Relaxed structures from a DFT study of these cases:
- the reaction Cr(hfac)2* + Hhfac(g) → Cr(hfac)3* + H* (on O) at a top Cr atom (originally bonded to 5 O) on bare Cr2O3(01-12)
- the reaction Cr(hfac)3* + 3 H* (on O) → Cr vacancy holding 3 H + Cr(hfac)3(g) at a top Cr atom (originally bonded to 5 O) on bare Cr2O3(01-12)
- the reaction Cr* + 3 Hhfac(g) → Cr vacancy holding 3 H + Cr(hfac)3(g) at a top Cr atom (originally bonded to 5 O) on bare Cr2O3(01-12)
- the etch reaction 1/2 Cr2O3(s) + 3 Hhfac(g) → Cr(hfac)3(g) + 1.5 H2O(g) of bulk Cr2O3 (R-3c)
- a top Cr atom (originally bonded to 5 O) carrying 2 hfac (the surface has 2 H on its O atoms) on bare Cr2O3(01-12)
- a top Cr atom (originally bonded to 5 O) carrying 3 hfac (the surface has 3 H on its O atoms) on bare Cr2O3(01-12)

They can include metastable forms and reference structures, such as a clean host or a free molecule. Learned potentials proposed many of the starting structures, and made any amorphous part.

A slab (C15Cr60F18H6O96), relaxed in r2SCAN+rVV10 with the first 40 atoms held:
195
Lattice="11.2224 0 0 0.7753 11.764 0 0 0 30" pbc="T T F"
O 6.699 0.381 6.001
O 8.781 2.297 6
O 2.366 2.734 6.001
O 4.447 4.649 6.001
O 9.254 5.087 6.001
O 11.336 7.002 6
O 4.92 7.439 6.001
O 7.002 9.354 6
O 11.809 9.793 6
O 2.668 11.708 6
Cr 8.528 0.431 6.454
Cr 0.94 1.505 6.454
Cr 4.194 2.784 6.455
Cr 7.828 3.858 6.454
Cr 11.083 5.137 6.454
Cr 3.494 6.21 6.454
Cr 6.749 7.489 6.454
Cr 10.383 8.564 6.454
Cr 2.415 9.842 6.454
Cr 6.048 10.916 6.454
O 10.481 0.625 7.013
O 4.371 0.895 7.015
O 6.147 2.977 7.014
O 11.26 3.249 7.014
O 1.813 5.33 7.013
O 6.926 5.601 7.015
O 8.702 7.683 7.013
O 2.592 7.954 7.014
O 4.368 10.035 7.013
O 9.481 10.307 7.014
Cr 6.224 1.165 7.738
Cr 9.699 2.325 7.737
Cr 1.89 3.519 7.738
Cr 5.364 4.678 7.737
Cr 8.779 5.871 7.738
Cr 1.031 7.031 7.737
Cr 4.445 8.223 7.737
Cr 7.92 9.383 7.737
Cr 11.334 10.577 7.737
Cr 3.585 11.736 7.737
O 8.144 1.101 8.204
O 1.713 1.548 8.205
O 3.809 3.457 8.204
O 8.6 3.902 8.204
O 10.7 5.806 8.206
O 4.263 6.257 8.211
O 6.366 8.161 8.209
O 11.155 8.611 8.208
O 2.032 10.514 8.207
O 6.82 10.959 8.206
O 5.556 1.511 9.569
O 10.355 1.954 9.565
O 1.226 3.866 9.572
O 6.014 4.315 9.575
O 8.114 6.22 9.573
O 1.69 6.659 9.562
O 3.787 8.573 9.585
O 8.578 9.017 9.577
O 10.677 10.921 9.586
O 4.238 11.372 9.579
Cr 8.826 0.723 9.998
Cr 1.028 1.913 10.001
Cr 4.483 3.08 9.997
Cr 7.915 4.267 9.996
Cr 11.383 5.437 10.005
Cr 3.573 6.623 10.009
Cr 7.046 7.786 10.005
Cr 10.479 8.97 10.008
Cr 2.709 10.139 10.002
Cr 6.137 11.319 10.001
O 1.128 0.086 10.702
O 2.9 2.167 10.691
O 8.013 2.437 10.68
O 9.789 4.521 10.685
O 3.678 4.794 10.692
O 5.456 6.875 10.699
O 10.559 7.137 10.666
O 1.126 9.232 10.697
O 6.245 9.495 10.705
O 8.015 11.573 10.69
Cr 2.994 0.347 11.391
Cr 6.432 1.523 11.367
Cr 9.89 2.694 11.366
Cr 2.088 3.884 11.381
Cr 5.544 5.05 11.379
Cr 8.992 6.23 11.381
Cr 1.192 7.403 11.393
Cr 4.66 8.574 11.399
Cr 8.127 9.746 11.384
Cr 11.548 10.929 11.403
O 4.901 0.292 11.802
O 9.687 0.735 11.796
O 0.562 2.651 11.797
O 5.351 3.089 11.793
O 7.447 5 11.797
O 1.022 5.454 11.822
O 3.111 7.371 11.836
O 7.917 7.797 11.812
O 10.031 9.684 11.842
O 3.578 10.149 11.809
O 0.516 7.751 13.115
O 2.325 0.69 13.212
O 7.097 1.154 13.17
O 9.201 3.058 13.154
O 2.771 3.468 13.165
O 4.832 5.417 13.181
O 9.668 5.857 13.184
O 5.317 8.193 13.213
O 7.448 10.109 13.185
O 0.986 10.578 13.233
Cr 9.004 1.09 13.617
Cr 1.228 2.281 13.629
Cr 4.664 3.413 13.606
Cr 8.119 4.617 13.602
Cr 7.246 8.149 13.638
Cr 10.751 9.264 13.628
Cr 2.909 10.517 13.602
Cr 6.344 11.689 13.616
Cr 0.44 5.898 13.677
Cr 3.68 6.986 13.656
O 10.862 1.383 14.289
O 4.755 1.605 14.316
O 6.543 3.69 14.3
O 2.269 5.942 14.324
O 7.277 6.324 14.324
O 4.782 10.763 14.303
O 0.442 4.002 14.371
O 9.14 8.409 14.38
O 9.891 11.027 14.359
O 3.033 8.759 14.504
Cr 6.692 1.818 14.943
Cr 9.98 3.097 14.923
Cr 2.386 4.14 14.937
Cr 5.671 5.331 14.891
Cr 9.164 6.501 14.899
Cr 8.232 10.142 14.936
Cr 3.159 0.723 15.02
Cr 4.978 8.968 14.958
Cr 11.718 11.37 15
O 8.533 1.867 15.336
O 2.108 2.236 15.367
O 4.249 4.159 15.374
O 8.959 4.651 15.374
O 4.685 6.961 15.445
O 6.817 8.913 15.393
O 2.408 11.157 15.428
O 7.245 11.701 15.382
O 10.996 6.488 15.485
O 11.694 9.413 15.505
H 11.092 5.724 16.067
H 4.015 6.838 16.137
Cr 2.289 9.36 16.202
H 11.124 9.094 16.273
O 10.576 0.301 16.819
O 3.988 0.55 16.81
O 4.267 9.435 16.823
F 10.808 3.045 16.905
O 2.166 7.507 16.912
F 6.111 2.207 17.005
F 1.837 4.571 17.063
C 4.938 0.148 17.487
O 10.338 8.74 17.524
F 3.625 5.552 17.828
C 1.587 6.812 17.788
C 5.075 9.562 17.833
C 10.971 0.857 17.861
C 5.972 1.199 17.938
C 10.499 2.316 18.045
C 2.318 5.474 18.02
F 5.758 7.309 18.03
O 1.8 9.914 18.063
C 5.848 10.646 18.119
F 7.17 0.686 18.165
F 9.193 2.414 18.221
C 10.563 7.863 18.367
C 11.635 6.955 18.513
C 5.206 8.321 18.717
F 8.46 6.883 18.781
C 0.463 0.315 18.926
H 6.59 10.547 18.899
F 5.549 1.808 19.049
F 11.111 2.96 19.037
C 1.709 10.769 18.972
F 3.993 7.914 19.128
F 2.093 4.902 19.192
H 11.496 6.219 19.292
C 9.396 7.661 19.363
F 8.827 8.831 19.666
H 0.579 0.915 19.814
F 5.952 8.535 19.802
C 2.208 10.278 20.35
F 3.554 10.337 20.398
F 9.756 7.071 20.511
F 1.838 9.015 20.564
F 1.744 11.02 21.365

A slab (C15Cr60F18H6O96), relaxed in r2SCAN+rVV10 with the first 40 atoms held:
195
Lattice="11.2224 0 0 0.7753 11.764 0 0 0 30" pbc="T T F"
O 6.699 0.381 6.001
O 8.781 2.297 6
O 2.366 2.734 6.001
O 4.447 4.649 6.001
O 9.254 5.087 6.001
O 11.336 7.002 6
O 4.92 7.439 6.001
O 7.002 9.354 6
O 11.809 9.793 6
O 2.668 11.708 6
Cr 8.528 0.431 6.454
Cr 0.94 1.505 6.454
Cr 4.194 2.784 6.455
Cr 7.828 3.858 6.454
Cr 11.083 5.137 6.454
Cr 3.494 6.21 6.454
Cr 6.749 7.489 6.454
Cr 10.383 8.564 6.454
Cr 2.415 9.842 6.454
Cr 6.048 10.916 6.454
O 10.481 0.625 7.013
O 4.371 0.895 7.015
O 6.147 2.977 7.014
O 11.26 3.249 7.014
O 1.813 5.33 7.013
O 6.926 5.601 7.015
O 8.702 7.683 7.013
O 2.592 7.954 7.014
O 4.368 10.035 7.013
O 9.481 10.307 7.014
Cr 6.224 1.165 7.738
Cr 9.699 2.325 7.737
Cr 1.89 3.519 7.738
Cr 5.364 4.678 7.737
Cr 8.779 5.871 7.738
Cr 1.031 7.031 7.737
Cr 4.445 8.223 7.737
Cr 7.92 9.383 7.737
Cr 11.334 10.577 7.737
Cr 3.585 11.736 7.737
O 8.144 1.101 8.204
O 1.713 1.548 8.205
O 3.809 3.457 8.204
O 8.6 3.902 8.205
O 10.7 5.806 8.206
O 4.263 6.257 8.211
O 6.366 8.161 8.209
O 11.154 8.611 8.208
O 2.032 10.514 8.207
O 6.82 10.959 8.206
O 5.556 1.511 9.569
O 10.355 1.954 9.565
O 1.225 3.866 9.572
O 6.014 4.315 9.575
O 8.114 6.22 9.573
O 1.69 6.659 9.562
O 3.787 8.573 9.585
O 8.578 9.017 9.577
O 10.677 10.921 9.586
O 4.238 11.373 9.579
Cr 8.826 0.723 9.998
Cr 1.028 1.913 10.001
Cr 4.483 3.08 9.996
Cr 7.915 4.267 9.996
Cr 11.382 5.437 10.005
Cr 3.573 6.623 10.009
Cr 7.046 7.786 10.005
Cr 10.479 8.97 10.008
Cr 2.709 10.139 10.002
Cr 6.137 11.319 10.002
O 1.128 0.086 10.702
O 2.9 2.168 10.691
O 8.013 2.437 10.68
O 9.789 4.521 10.685
O 3.678 4.793 10.692
O 5.457 6.875 10.699
O 10.559 7.137 10.667
O 1.126 9.232 10.697
O 6.245 9.495 10.706
O 8.015 11.573 10.69
Cr 2.994 0.347 11.391
Cr 6.432 1.523 11.367
Cr 9.89 2.693 11.366
Cr 2.087 3.884 11.381
Cr 5.544 5.05 11.379
Cr 8.992 6.229 11.381
Cr 1.192 7.403 11.393
Cr 4.66 8.574 11.399
Cr 8.127 9.746 11.384
Cr 11.548 10.929 11.403
O 4.901 0.292 11.803
O 9.687 0.735 11.797
O 0.562 2.65 11.798
O 5.351 3.089 11.793
O 7.446 5 11.797
O 1.022 5.453 11.822
O 3.111 7.371 11.837
O 7.917 7.797 11.812
O 10.03 9.684 11.842
O 3.578 10.149 11.809
O 0.515 7.751 13.116
O 2.325 0.689 13.213
O 7.097 1.153 13.17
O 9.201 3.058 13.154
O 2.771 3.468 13.165
O 4.831 5.417 13.182
O 9.668 5.857 13.185
O 5.317 8.193 13.214
O 7.448 10.109 13.186
O 0.986 10.578 13.234
Cr 9.005 1.09 13.617
Cr 1.229 2.281 13.629
Cr 4.664 3.413 13.605
Cr 8.119 4.617 13.602
Cr 7.246 8.149 13.637
Cr 10.751 9.265 13.627
Cr 2.91 10.516 13.601
Cr 6.344 11.689 13.617
Cr 0.439 5.898 13.677
Cr 3.679 6.985 13.655
O 10.863 1.384 14.289
O 4.755 1.605 14.317
O 6.544 3.688 14.3
O 2.268 5.941 14.325
O 7.277 6.324 14.324
O 4.782 10.762 14.303
O 0.443 4.002 14.372
O 9.141 8.409 14.38
O 9.891 11.027 14.359
O 3.033 8.759 14.504
Cr 6.693 1.817 14.944
Cr 9.98 3.097 14.923
Cr 2.386 4.139 14.937
Cr 5.672 5.33 14.891
Cr 9.165 6.501 14.899
Cr 8.232 10.141 14.936
Cr 3.159 0.722 15.02
Cr 4.979 8.967 14.958
Cr 11.717 11.37 14.999
O 8.534 1.866 15.337
O 2.108 2.235 15.366
O 4.249 4.159 15.374
O 8.96 4.651 15.374
O 4.685 6.96 15.445
O 6.817 8.912 15.393
O 2.407 11.155 15.427
O 7.245 11.7 15.383
O 10.996 6.489 15.485
O 11.695 9.414 15.505
H 11.093 5.724 16.067
H 4.013 6.836 16.136
Cr 2.289 9.359 16.201
H 11.124 9.094 16.273
O 10.577 0.3 16.82
O 3.987 0.549 16.81
O 4.267 9.433 16.824
F 10.808 3.044 16.905
O 2.164 7.506 16.91
F 6.112 2.207 17.004
F 1.834 4.572 17.063
C 4.938 0.148 17.486
O 10.337 8.741 17.524
F 3.622 5.551 17.829
C 1.585 6.813 17.788
C 5.077 9.562 17.832
C 10.971 0.856 17.862
C 5.969 1.201 17.94
C 10.499 2.316 18.046
C 2.315 5.474 18.02
F 5.768 7.31 18.032
O 1.801 9.914 18.062
C 5.85 10.646 18.117
F 7.166 0.69 18.174
F 9.193 2.413 18.222
C 10.566 7.87 18.372
C 11.636 6.959 18.516
C 5.209 8.321 18.717
F 8.479 6.871 18.829
C 0.461 0.313 18.927
H 6.593 10.547 18.896
F 5.54 1.813 19.047
F 11.112 2.959 19.038
C 1.709 10.769 18.972
F 3.997 7.91 19.125
F 2.09 4.903 19.193
H 11.499 6.226 19.299
C 9.408 7.678 19.381
F 8.824 8.848 19.657
H 0.576 0.913 19.816
F 5.952 8.537 19.804
C 2.211 10.277 20.349
F 3.557 10.335 20.394
F 9.787 7.125 20.541
F 1.841 9.013 20.563
F 1.749 11.018 21.365

A slab (C15Cr60F18H6O96), relaxed in r2SCAN+rVV10 with the first 40 atoms held:
195
Lattice="11.2224 0 0 0.7753 11.764 0 0 0 30" pbc="T T F"
O 6.699 0.381 6.001
O 8.781 2.297 6
O 2.366 2.734 6.001
O 4.447 4.649 6.001
O 9.254 5.087 6.001
O 11.336 7.002 6
O 4.92 7.439 6.001
O 7.002 9.354 6
O 11.809 9.793 6
O 2.668 11.708 6
Cr 8.528 0.431 6.454
Cr 0.94 1.505 6.454
Cr 4.194 2.784 6.455
Cr 7.828 3.858 6.454
Cr 11.083 5.137 6.454
Cr 3.494 6.21 6.454
Cr 6.749 7.489 6.454
Cr 10.383 8.564 6.454
Cr 2.415 9.842 6.454
Cr 6.048 10.916 6.454
O 10.481 0.625 7.013
O 4.371 0.895 7.015
O 6.147 2.977 7.014
O 11.26 3.249 7.014
O 1.813 5.33 7.013
O 6.926 5.601 7.015
O 8.702 7.683 7.013
O 2.592 7.954 7.014
O 4.368 10.035 7.013
O 9.481 10.307 7.014
Cr 6.224 1.165 7.738
Cr 9.699 2.325 7.737
Cr 1.89 3.519 7.738
Cr 5.364 4.678 7.737
Cr 8.779 5.871 7.738
Cr 1.031 7.031 7.737
Cr 4.445 8.223 7.737
Cr 7.92 9.383 7.737
Cr 11.334 10.577 7.737
Cr 3.585 11.736 7.737
O 8.144 1.101 8.204
O 1.714 1.548 8.204
O 3.809 3.457 8.204
O 8.601 3.902 8.205
O 10.7 5.807 8.204
O 4.263 6.257 8.212
O 6.367 8.16 8.209
O 11.154 8.611 8.208
O 2.032 10.513 8.208
O 6.82 10.958 8.206
O 5.557 1.511 9.569
O 10.355 1.953 9.564
O 1.225 3.866 9.569
O 6.014 4.316 9.575
O 8.116 6.222 9.575
O 1.69 6.661 9.562
O 3.787 8.573 9.587
O 8.578 9.016 9.578
O 10.677 10.921 9.587
O 4.239 11.37 9.579
Cr 8.826 0.724 9.997
Cr 1.028 1.912 9.999
Cr 4.484 3.08 9.996
Cr 7.916 4.27 9.997
Cr 11.382 5.437 10.002
Cr 3.573 6.623 10.01
Cr 7.046 7.785 10.006
Cr 10.479 8.968 10.007
Cr 2.71 10.137 10.002
Cr 6.137 11.319 10.001
O 1.129 0.085 10.702
O 2.901 2.164 10.689
O 8.013 2.438 10.68
O 9.789 4.522 10.688
O 3.678 4.794 10.691
O 5.456 6.875 10.701
O 10.56 7.138 10.67
O 1.126 9.232 10.699
O 6.244 9.496 10.707
O 8.014 11.574 10.691
Cr 2.996 0.345 11.39
Cr 6.432 1.525 11.367
Cr 9.89 2.695 11.365
Cr 2.089 3.882 11.377
Cr 5.544 5.051 11.38
Cr 8.993 6.23 11.39
Cr 1.192 7.403 11.397
Cr 4.66 8.573 11.403
Cr 8.123 9.746 11.384
Cr 11.55 10.931 11.401
O 4.903 0.292 11.803
O 9.688 0.735 11.795
O 0.563 2.648 11.791
O 5.351 3.09 11.792
O 7.446 5.003 11.796
O 1.022 5.449 11.811
O 3.111 7.371 11.842
O 7.915 7.799 11.816
O 10.028 9.688 11.841
O 3.577 10.147 11.812
O 0.51 7.751 13.121
O 2.328 0.682 13.211
O 7.096 1.153 13.17
O 9.203 3.057 13.152
O 2.77 3.472 13.163
O 4.832 5.42 13.184
O 9.656 5.868 13.2
O 5.314 8.192 13.221
O 7.445 10.107 13.186
O 0.984 10.572 13.236
Cr 9.005 1.093 13.615
Cr 1.231 2.279 13.618
Cr 4.662 3.417 13.605
Cr 8.122 4.621 13.603
Cr 7.246 8.145 13.645
Cr 10.732 9.269 13.614
Cr 2.911 10.512 13.605
Cr 6.344 11.689 13.617
Cr 0.425 5.872 13.659
Cr 3.677 6.982 13.662
O 10.867 1.379 14.278
O 4.756 1.607 14.313
O 6.541 3.688 14.299
O 0.443 3.985 14.343
O 2.258 5.947 14.325
O 7.28 6.32 14.337
O 4.782 10.762 14.304
O 9.137 8.411 14.389
O 9.894 11.026 14.359
O 3.024 8.759 14.525
Cr 6.696 1.82 14.942
Cr 9.989 3.103 14.921
Cr 2.374 4.142 14.938
Cr 5.672 5.329 14.894
Cr 8.227 10.144 14.935
Cr 3.162 0.727 15.015
Cr 9.16 6.501 14.954
Cr 4.977 8.969 14.964
Cr 11.724 11.378 14.989
O 8.537 1.866 15.334
O 2.106 2.234 15.359
O 4.242 4.161 15.37
O 8.961 4.635 15.363
O 11.022 6.484 15.446
O 6.811 8.922 15.394
O 2.409 11.157 15.432
O 7.246 11.703 15.385
O 4.69 6.963 15.455
H 11.456 7.347 15.505
O 11.691 9.41 15.54
H 4.027 6.836 16.152
Cr 2.307 9.378 16.231
H 11.127 9.237 16.349
O 10.585 0.301 16.815
O 3.989 0.557 16.803
O 4.267 9.445 16.833
F 10.822 3.045 16.898
F 6.114 2.213 17.006
O 2.155 7.511 16.954
F 1.925 4.493 17.096
F 8.413 6.928 17.068
C 4.929 0.162 17.496
O 10.387 8.718 17.586
F 3.668 5.572 17.826
C 1.579 6.741 17.77
C 10.942 0.86 17.868
C 5.968 1.211 17.942
C 5.043 9.586 17.867
C 10.488 2.33 18.032
C 2.363 5.438 18.016
F 5.723 7.34 18.126
C 10.45 7.575 18.062
O 1.817 9.941 18.078
F 7.162 0.691 18.174
F 9.18 2.446 18.195
C 5.817 10.669 18.153
C 11.539 6.734 18.343
C 9.052 6.971 18.301
F 9.022 5.735 18.786
C 5.138 8.361 18.776
H 11.3 5.838 18.898
C 0.384 0.308 18.96
F 11.097 2.967 19.033
H 6.535 10.582 18.955
C 1.659 10.773 19
F 5.547 1.826 19.051
F 8.309 7.752 19.076
F 3.914 7.952 19.145
F 2.162 4.899 19.211
H 0.459 0.897 19.86
F 5.837 8.598 19.889
C 2.118 10.261 20.383
F 3.462 10.332 20.476
F 1.755 8.99 20.56
F 1.614 10.978 21.397

A slab (C15Cr60F18H6O96), relaxed in r2SCAN+rVV10 with the first 40 atoms held:
195
Lattice="11.2224 0 0 0.7753 11.764 0 0 0 30" pbc="T T F"
O 6.699 0.381 6.001
O 8.781 2.297 6
O 2.366 2.734 6.001
O 4.447 4.649 6.001
O 9.254 5.087 6.001
O 11.336 7.002 6
O 4.92 7.439 6.001
O 7.002 9.354 6
O 11.809 9.793 6
O 2.668 11.708 6
Cr 8.528 0.431 6.454
Cr 0.94 1.505 6.454
Cr 4.194 2.784 6.455
Cr 7.828 3.858 6.454
Cr 11.083 5.137 6.454
Cr 3.494 6.21 6.454
Cr 6.749 7.489 6.454
Cr 10.383 8.564 6.454
Cr 2.415 9.842 6.454
Cr 6.048 10.916 6.454
O 10.481 0.625 7.013
O 4.371 0.895 7.015
O 6.147 2.977 7.014
O 11.26 3.249 7.014
O 1.813 5.33 7.013
O 6.926 5.601 7.015
O 8.702 7.683 7.013
O 2.592 7.954 7.014
O 4.368 10.035 7.013
O 9.481 10.307 7.014
Cr 6.224 1.165 7.738
Cr 9.699 2.325 7.737
Cr 1.89 3.519 7.738
Cr 5.364 4.678 7.737
Cr 8.779 5.871 7.738
Cr 1.031 7.031 7.737
Cr 4.445 8.223 7.737
Cr 7.92 9.383 7.737
Cr 11.334 10.577 7.737
Cr 3.585 11.736 7.737
O 8.144 1.101 8.205
O 1.714 1.548 8.204
O 3.809 3.457 8.204
O 8.6 3.902 8.205
O 10.7 5.807 8.205
O 4.263 6.257 8.212
O 6.367 8.161 8.209
O 11.154 8.611 8.208
O 2.032 10.513 8.208
O 6.82 10.959 8.206
O 5.557 1.512 9.57
O 10.355 1.954 9.565
O 1.226 3.866 9.57
O 6.014 4.316 9.575
O 8.114 6.221 9.572
O 1.69 6.662 9.562
O 3.788 8.573 9.586
O 8.578 9.017 9.578
O 10.678 10.922 9.586
O 4.239 11.372 9.579
Cr 8.826 0.724 9.998
Cr 1.028 1.913 10
Cr 4.484 3.08 9.997
Cr 7.915 4.269 9.996
Cr 11.383 5.437 10.002
Cr 3.573 6.623 10.01
Cr 7.046 7.786 10.006
Cr 10.479 8.97 10.007
Cr 2.71 10.138 10.003
Cr 6.137 11.32 10.002
O 1.129 0.085 10.702
O 2.901 2.166 10.69
O 8.014 2.438 10.68
O 9.789 4.522 10.685
O 3.678 4.794 10.692
O 5.456 6.876 10.7
O 10.56 7.138 10.668
O 1.126 9.233 10.699
O 6.245 9.496 10.706
O 8.015 11.574 10.691
Cr 2.996 0.346 11.391
Cr 6.432 1.525 11.368
Cr 9.89 2.695 11.366
Cr 2.089 3.882 11.38
Cr 5.544 5.051 11.379
Cr 8.991 6.23 11.382
Cr 1.191 7.404 11.396
Cr 4.66 8.574 11.401
Cr 8.124 9.747 11.385
Cr 11.549 10.932 11.402
O 4.902 0.292 11.804
O 9.688 0.736 11.796
O 0.563 2.648 11.793
O 5.351 3.09 11.794
O 7.445 5.002 11.796
O 1.023 5.45 11.813
O 3.111 7.372 11.838
O 7.916 7.798 11.816
O 10.029 9.688 11.842
O 3.579 10.148 11.812
O 0.511 7.752 13.122
O 2.33 0.687 13.212
O 7.098 1.156 13.172
O 9.203 3.058 13.155
O 2.771 3.472 13.166
O 4.834 5.421 13.183
O 9.666 5.858 13.184
O 5.317 8.193 13.217
O 7.447 10.108 13.188
O 0.986 10.577 13.235
Cr 9.006 1.095 13.618
Cr 1.232 2.28 13.623
Cr 4.662 3.418 13.608
Cr 8.119 4.618 13.603
Cr 7.247 8.147 13.644
Cr 10.739 9.273 13.617
Cr 2.912 10.517 13.605
Cr 6.345 11.691 13.618
Cr 0.434 5.875 13.664
Cr 3.679 6.986 13.656
O 10.866 1.381 14.286
O 4.758 1.609 14.318
O 6.543 3.69 14.302
O 0.443 3.988 14.344
O 2.262 5.948 14.318
O 7.287 6.323 14.338
O 4.784 10.763 14.306
O 9.142 8.412 14.387
O 9.893 11.029 14.36
O 3.027 8.762 14.517
Cr 6.697 1.821 14.946
Cr 9.989 3.106 14.926
Cr 2.373 4.148 14.94
Cr 5.673 5.332 14.893
Cr 9.185 6.5 14.911
Cr 8.23 10.145 14.938
Cr 3.162 0.729 15.02
Cr 4.977 8.968 14.962
Cr 11.723 11.375 14.995
O 8.537 1.87 15.336
O 2.107 2.239 15.364
O 4.242 4.167 15.372
O 8.965 4.65 15.362
O 4.685 6.961 15.447
O 6.816 8.915 15.396
O 2.411 11.163 15.432
O 7.246 11.703 15.385
O 11.023 6.477 15.464
H 11.456 7.337 15.546
O 11.687 9.407 15.534
H 4.02 6.828 16.142
Cr 2.301 9.379 16.221
H 11.113 9.191 16.337
O 10.582 0.29 16.823
O 3.987 0.545 16.81
O 4.269 9.433 16.827
F 10.818 3.043 16.896
O 2.11 7.513 16.907
F 6.112 2.208 17.004
F 1.824 4.58 17.055
C 4.94 0.148 17.486
O 10.336 8.766 17.56
F 3.596 5.575 17.829
C 1.552 6.816 17.801
C 5.078 9.563 17.838
C 10.965 0.859 17.862
C 5.97 1.202 17.939
C 10.494 2.322 18.032
C 2.284 5.476 18.012
F 5.753 7.307 18.037
O 1.819 9.929 18.079
C 5.852 10.646 18.121
F 7.167 0.692 18.173
F 9.186 2.42 18.195
C 10.565 7.897 18.417
C 11.628 6.982 18.56
C 5.205 8.322 18.723
C 0.449 0.324 18.936
F 8.442 6.975 18.86
H 6.593 10.549 18.901
F 5.54 1.813 19.046
F 11.097 2.964 19.031
C 1.715 10.787 18.987
F 3.989 7.922 19.133
F 2.065 4.9 19.184
H 11.488 6.247 19.339
C 9.406 7.727 19.427
F 8.873 8.913 19.736
H 0.555 0.928 19.823
F 5.952 8.535 19.807
C 2.224 10.305 20.363
F 3.571 10.356 20.397
F 9.767 7.13 20.57
F 1.85 9.045 20.59
F 1.774 11.056 21.376

A molecule (C15CrF18H3O6, net moment 3 μB), relaxed in r2SCAN+rVV10:
43
C15CrF18H3O6
Cr -0.006 0.015 0.004
O -1.239 0.785 1.306
C -1.096 0.783 2.56
C -2.254 1.474 3.292
F -2.34 2.751 2.899
F -3.408 0.868 3.001
F -2.098 1.458 4.621
C -0.043 0.247 3.295
C 1.031 -0.374 2.666
C 2.172 -0.953 3.514
F 2.279 -2.268 3.29
F 1.975 -0.77 4.825
F 3.329 -0.375 3.182
O 1.209 -0.539 1.428
H -0.058 0.318 4.37
O -0.916 -1.704 0.166
C -0.624 -2.763 -0.454
C -1.527 -3.945 -0.073
F -1.41 -4.199 1.236
F -2.804 -3.648 -0.329
F -1.215 -5.06 -0.743
C 0.385 -2.948 -1.395
C 1.228 -1.903 -1.76
C 2.316 -2.144 -2.815
F 2.329 -3.408 -3.253
F 2.111 -1.341 -3.867
F 3.519 -1.866 -2.306
O 1.22 -0.718 -1.327
H 0.515 -3.916 -1.849
O -1.214 0.522 -1.443
C -1.192 1.607 -2.087
C -2.262 1.669 -3.185
F -2.074 0.672 -4.058
F -3.479 1.533 -2.649
F -2.232 2.824 -3.86
C -0.335 2.687 -1.904
C 0.648 2.666 -0.919
C 1.559 3.888 -0.736
F 1.412 4.38 0.5
F 1.282 4.865 -1.608
F 2.838 3.535 -0.897
O 0.907 1.736 -0.107
H -0.437 3.556 -2.532
